Relaxed crystal structures

H2O2 (P41212), relaxed in r2SCAN:
{"group": "P4_12_12", "cell": {"a": 3.996, "c": 7.62}, "sites": [["O", "8b", 0.0721, 0.1696, 0.2187], ["H", "8b", -0.0549, 0.2887, 0.1259]]}

CaO4H4(O2) (P-1), relaxed in r2SCAN:
{"group": "P-1", "cell": {"a": 4.492, "b": 4.702, "c": 5.924, "alpha": 64.17, "beta": 103.48, "gamma": 77.17}, "sites": [["Ca", "1a", 0, 0, 0], ["O", "2i", 0.568, 0.8522, 0.1406], ["O", "2i", 0.9252, 0.2877, 0.2442], ["O", "2i", 0.2151, 0.356, 0.3363], ["H", "2i", 0.7433, 0.5144, 0.181], ["H", "2i", 0.2894, 0.2169, 0.5366]]}

MgO4H2 (P-1), relaxed in r2SCAN:
{"group": "P-1", "cell": {"a": 3.191, "b": 4.099, "c": 5.235, "alpha": 108.64, "beta": 101.87, "gamma": 66.66}, "sites": [["Mg", "1a", 0, 0, 0], ["O", "2i", 0.4296, 0.2778, 0.2196], ["O", "2i", 0.242, 0.6792, 0.2759], ["H", "2i", 0.3619, 0.7491, 0.4699]]}

Si(O2)2 (I41/amd), relaxed in r2SCAN:
{"group": "I4_1/amd", "origin": 2, "cell": {"a": 7.383, "c": 5.058}, "sites": [["Si", "4a", 0, 0.75, 0.125], ["O", "16h", 0, 0.0804, 0.087]]}
